Relaxed structures: amorphous Si80Ge14P6 oxide

A learned potential made each cell by melting and quenching, and DFT then relaxed it at 0 K.

A cell of the glass, with its volume free (Ge5O67P2Si26), relaxed in r2SCAN+rVV10:
100
Lattice="11.4612 0 0 0 11.4612 0 0 0 11.4612" pbc="T T T"
Si 6.742 6.458 0.036
O 10.566 0.182 0.063
Si 10.059 1.719 0.18
O 5.281 5.77 0.291
Ge 2.291 0.292 0.559
O 2.165 2.041 0.787
O 11.17 8.894 0.757
O 3.758 11 1.178
O 6.192 0.325 1.268
O 3.482 4.198 1.429
O 7.498 6.391 1.478
O 9.985 2.466 1.563
Si 4.488 5.409 1.684
O 1.068 11.432 1.831
Ge 3.023 2.693 2.132
O 3.455 6.568 2.236
Si 11.195 8.425 2.347
O 0.765 7.189 2.393
O 9.605 8.218 2.604
Si 5.564 0.73 2.717
O 4.503 1.951 2.66
O 5.7 4.977 2.701
O 8.363 4.209 2.764
Si 7.275 5.412 2.78
Si 9.604 3.179 2.965
O 8.722 10.811 3.043
Si 2.122 6.705 3.179
O 0.192 9.58 3.34
Si 0.954 11.014 3.357
O 1.927 2.771 3.507
O 10.928 3.946 3.487
Si 8.687 9.232 3.491
O 6.855 1.233 3.566
O 7.149 8.725 3.584
O 4.994 10.97 3.61
O 9.23 1.956 3.938
O 1.722 5.309 3.886
Si 8.285 0.647 3.983
O 2.383 10.828 4.045
Si 0.954 3.911 4.137
O 7.444 6.228 4.173
O 0.063 0.534 4.333
O 2.385 7.812 4.331
O 5.053 7.322 4.514
Si 6.642 7.57 4.621
Si 3.83 11.011 4.707
O 9.292 9.087 4.993
Ge 3.743 8.083 5.384
O 8.372 0.042 5.493
O 3.854 0.956 5.518
O 0.742 3.638 5.727
O 4.08 9.756 5.698
Si 11.416 0.602 5.954
O 6.91 7.976 6.15
Si 9.214 10.248 6.106
O 10.736 10.671 6.467
O 1.41 0.85 6.559
O 10.382 1.732 6.585
Si 2.939 1.375 6.782
O 2.895 3.017 6.944
O 3.459 7.41 6.947
Si 1.46 3.747 7.178
O 8.433 9.719 7.406
Si 7.354 8.527 7.583
O 1.061 5.19 7.732
O 3.502 0.644 8.069
Si 9.794 1.684 8.081
O 8.24 1.359 8.365
O 8.048 7.325 8.373
Si 2.919 8.009 8.366
O 2.755 9.613 8.408
O 6.091 9 8.457
O 1.009 2.806 8.555
O 1.493 7.334 8.643
O 10.095 3.203 8.777
O 10.27 6.232 8.795
O 10.69 0.573 8.907
Si 0.46 6.13 9.033
Ge 3.102 11.052 9.402
Si 8.906 6.701 9.549
O 4.071 7.6 9.47
P 11.436 3.341 9.565
Si 5.317 8.579 9.819
Si 7.856 0.741 9.865
O 11.004 9.475 9.869
O 0.362 4.729 10.049
O 8.69 10.785 9.996
O 6.327 0.533 10.128
Si 10.306 10.955 10.067
O 7.84 5.814 10.428
O 4.648 9.967 10.372
O 3.792 0.888 10.538
O 1.669 11.032 10.502
O 0.329 7.103 10.626
O 9.42 7.803 10.715
O 11.283 2.515 10.824
O 8.634 1.801 10.881
O 6.352 7.933 10.897
P 10.893 8.277 10.855
Ge 5.09 0.011 11.381

A cell of the glass, with its volume free (Ge4O67P2Si27), relaxed in r2SCAN+rVV10:
100
Lattice="11.5522 0 0 0 11.5522 0 0 0 11.5522" pbc="T T T"
O 2.989 1.76 0.135
Ge 2.089 8.009 0.1
O 1.347 3.86 0.337
Si 5.173 4.534 0.412
P 7.849 0.981 0.493
O 3.666 5.137 0.452
O 0.416 1.392 0.557
O 7.991 10.96 0.575
O 9.31 1.531 0.773
O 5.072 3.052 1.11
O 5.259 9.789 1.15
O 6.148 5.529 1.245
Si 10.72 0.968 1.426
O 10.64 10.896 1.438
Si 3.917 1.947 1.457
O 1.596 8.347 1.731
O 7.052 1.355 1.796
O 9.032 8.49 1.769
Ge 9.077 10.211 1.766
O 4.455 0.535 2.01
Si 4.763 10.577 2.493
O 2.943 2.547 2.584
Si 6.963 5.384 2.639
O 7.459 3.855 2.666
O 8.308 6.262 2.797
O 10.864 1.557 2.908
Si 7.162 2.348 3.085
O 3.42 9.913 3.148
Si 8.794 7.734 3.215
Ge 2.512 8.417 3.228
O 3.675 7.137 3.437
O 8.588 10.746 3.356
O 5.95 10.519 3.598
O 1.159 3.958 3.801
O 5.962 5.789 3.829
O 8.423 1.793 3.891
Si 2.647 3.371 3.912
O 7.597 8.468 4.048
Si 9.959 2.141 4.107
O 5.884 2.28 4.088
O 3.683 4.591 4.09
O 10.169 7.841 4.062
O 10.164 3.76 4.199
Si 7.381 10.074 4.229
Si 4.437 5.996 4.313
O 1.252 8.304 4.434
Si 11.541 4.352 4.831
O 0.064 5.935 5.003
Si 11.472 7.546 4.981
O 2.707 2.372 5.196
O 10.413 1.449 5.494
Si 5.966 2.259 5.722
O 7.567 10.501 5.771
O 4.512 6.413 5.856
O 5.782 0.735 6.244
O 7.393 2.878 6.191
O 0.142 3.592 6.266
O 4.82 3.1 6.469
O 11.283 7.951 6.552
Si 3.239 2.849 6.653
Si 10.918 2.265 6.798
O 2.591 4.29 6.962
Si 6.922 11.393 6.975
O 9.372 6.288 7.352
Si 4.774 6.618 7.429
O 0.325 1.265 7.615
Si 8.086 2.495 7.629
O 7.926 0.875 7.722
O 9.67 2.786 7.68
Si 10.875 6.912 7.745
O 5.485 8.025 7.69
O 2.898 1.75 7.796
O 5.719 5.439 8.034
O 0.535 5.903 8.054
O 6.333 10.434 8.108
Ge 2.179 5.404 8.211
O 3.325 6.691 8.155
O 3.037 9.428 8.382
Si 1.583 1.276 8.613
O 7.874 8.331 8.597
O 7.346 3.417 8.714
Si 8.731 6.976 8.735
Si 6.375 8.933 8.664
Si 6.669 4.797 9.186
O 10.257 7.47 9.184
O 1.782 11.394 9.358
O 7.85 5.88 9.544
P 2.557 10.069 9.594
O 2.518 4.612 9.708
O 1.211 2.277 9.807
O 5.91 8.951 10.222
O 5.749 4.477 10.469
O 1.533 9.232 10.488
O 3.707 10.44 10.63
O 7.238 1.444 10.817
Si 2.247 5.041 11.239
O 1.446 6.449 11.276
Si 4.739 9.298 11.257
Si 1.496 2.323 11.39
O 3.829 7.968 11.489

A cell of the glass, with its volume free (Ge5O67P2Si26), relaxed in r2SCAN+rVV10:
100
Lattice="11.4246 0 0 0 11.4246 0 0 0 11.4246" pbc="T T T"
Si 8.448 10.227 0.06
Si 0.117 2.816 0.224
O 3.546 3.131 0.393
Si 11.393 10.2 0.435
Si 6.88 1.278 0.535
Si 2.564 4.427 0.65
O 9.877 10.726 0.609
O 2.77 7.724 0.667
O 5.301 1.243 0.873
O 5.702 6.276 0.938
O 0.361 8.719 0.914
O 1.157 3.751 1.017
O 7.876 9.339 1.293
O 10.68 2.068 1.354
O 0.76 11.187 1.468
Si 4.237 2.223 1.58
Si 1.593 8.067 1.719
O 7.684 1.242 1.917
O 3.191 5.192 1.931
O 7.598 4.828 2.073
Si 6.515 6.029 2.302
O 9.786 7.717 2.326
Ge 11.302 0.896 2.482
O 3.267 1.331 2.527
O 10.215 5.108 2.473
O 0.885 6.797 2.451
Si 8.365 8.452 2.52
O 4.897 3.303 2.609
O 7.244 7.361 2.814
O 2.164 9.148 2.781
Si 10.786 6.564 2.911
Si 8.839 4.441 3.045
Si 4.184 4.691 3.113
O 9.844 0.415 3.321
Si 8.519 1.368 3.27
O 9.019 2.898 3.37
O 5.404 5.693 3.415
O 0.972 1.458 3.707
O 8.49 9.416 3.865
Si 2.537 1.097 3.965
P 2.352 9.405 4.321
O 3.307 4.518 4.433
O 2.69 10.94 4.383
O 7.579 0.98 4.512
O 8.501 5.141 4.469
O 10.667 6.65 4.545
O 3.245 8.462 4.946
O 0.839 9.316 4.852
O 3.093 2.042 5.173
Si 9.313 6.22 5.317
O 8.282 7.512 5.401
P 8.453 9.035 5.364
Si 3.283 3.58 5.738
O 9.837 9.33 5.981
O 7.324 9.726 6.026
Si 7.432 1.344 6.086
O 11.422 11.388 6.085
O 7.102 2.925 6.197
Si 0 9.79 6.161
O 11.197 2.665 6.442
O 4.653 3.813 6.584
O 1.999 4.109 6.594
O 6.275 0.496 6.784
O 8.836 0.984 6.823
O 9.578 5.762 6.814
Ge 10.527 1.153 6.986
O 4.621 9.757 6.979
Si 6.025 10.33 7.124
Si 6.16 3.801 7.178
Si 0.858 3.365 7.448
O 6.881 5.273 7.393
O 0.534 9.193 7.561
Ge 8.345 6.056 8.037
O 8.039 7.758 8.084
O 1.7 2.252 8.286
O 11.351 4.223 8.468
O 6.822 10.023 8.532
O 10.956 0.867 8.662
O 6.124 3.095 8.656
O 2.054 11.2 9.002
O 8.687 3.447 9.073
Ge 1.345 9.57 9.074
Si 1.07 1.082 9.219
Si 7.525 8.778 9.228
Si 10.053 4.307 9.438
O 9.424 5.81 9.428
O 2.058 8.045 9.582
Si 7.195 3.531 9.785
O 4.304 6.74 10.003
O 6.855 5.098 10.15
O 8.726 9.37 10.151
O 6.664 7.943 10.314
O 0.19 10.126 10.272
Si 2.832 7.031 10.61
O 0.885 1.721 10.708
Ge 5.88 6.459 10.662
O 10.522 3.793 10.878
O 2.276 5.497 10.87
O 7.173 2.614 11.096
O 7.391 11.4 11.153

A cell of the glass, with its volume free (Ge5O67P2Si26), relaxed in r2SCAN+rVV10:
100
Lattice="11.5967 0 0 0 11.5967 0 0 0 11.5967" pbc="T T T"
Si 2.333 4.65 0.028
Si 8.818 9.819 -0.001
O 0.38 8.082 0.131
O 7.443 10.587 0.247
Ge 5.104 6.22 0.378
O 0.746 10.589 0.52
O 10.399 0.816 0.646
O 3.578 5.46 0.634
Si 1.489 9.151 0.586
O 10.878 5.829 0.958
Si 6.27 11.384 1.039
O 1.414 3.887 1.13
Ge 11.283 4.154 1.189
O 9.851 9.985 1.23
Si 11.05 11.102 1.349
O 6.124 5.834 1.743
O 5.308 10.318 1.791
O 6.93 0.842 2.059
O 1.887 8.919 2.132
O 4.174 7.858 2.152
O 6.759 8.218 2.514
O 10.627 3.442 2.6
Si 5.293 8.957 2.63
O 1.914 6.272 2.679
O 11.513 11.472 2.841
Si 2.676 7.701 2.874
Si 6.746 6.643 3.011
O 8.141 5.943 3.428
O 9.068 0.822 3.639
Si 7.464 0.949 3.584
O 1.07 4.433 4.035
Si 11.25 3.743 4.108
Ge 10.723 0.703 4.153
O 6.954 2.329 4.239
O 4.918 9.2 4.196
Si 1.982 5.863 4.358
O 5.883 6.728 4.418
O 6.847 11.255 4.354
O 2.738 7.539 4.463
O 11.299 2.221 4.714
O 10.145 4.748 4.758
O 3.362 5.093 4.861
Si 8.718 5.462 4.883
Si 5.566 8.111 5.232
O 11.091 11.221 5.487
O 7.726 4.429 5.618
O 6.977 8.866 5.603
Si 6.789 3.129 5.65
O 1.018 6.284 5.672
Si 7.128 10.454 5.721
O 5.275 3.578 5.844
O 8.841 6.804 5.79
Si 3.946 4.419 6.18
O 8.634 10.788 6.187
O 10.424 8.846 6.499
Si 10.155 10.424 6.496
O 4.838 7.911 6.638
O 0.21 3.878 6.715
O 7.273 2.072 6.808
O 2.912 3.316 6.783
Si 0.43 5.53 6.944
O 6.183 11.036 6.912
Si 9.703 7.464 6.973
O 4.176 5.515 7.375
O 10.756 6.354 7.46
Si 1.568 3.593 7.618
Ge 6.692 0.824 7.828
Si 4.674 6.939 7.906
O 10.389 11.06 8.028
O 1.535 5.178 8.135
O 8.818 7.891 8.286
O 6.717 4.125 8.615
O 6.131 6.629 8.64
O 1.453 2.393 8.678
O 8.122 0.322 8.812
O 5.476 1.038 9.002
O 3.815 7.765 9.023
P 9.551 0.01 9.184
P 6.621 5.337 9.417
O 10.227 1.288 9.685
Ge 9.007 7.193 9.873
O 4.686 10.172 9.923
Si 4.665 0.201 10.133
O 3.182 0.828 10.071
Si 2.165 2.075 10.101
O 7.983 5.796 10.055
O 10.628 6.657 10.066
Si 4.088 8.701 10.339
O 9.563 10.53 10.269
O 2.837 3.459 10.622
O 5.679 5.181 10.647
O 1.357 5.736 10.897
O 0.933 1.582 11.019
Si 10.95 1.797 11.1
O 8.556 8.301 11.146
O 2.733 9.026 11.16
Si 0.04 6.575 11.321
O 5.137 7.851 11.277
O 10.559 3.322 11.384
O 5.355 0.548 11.555
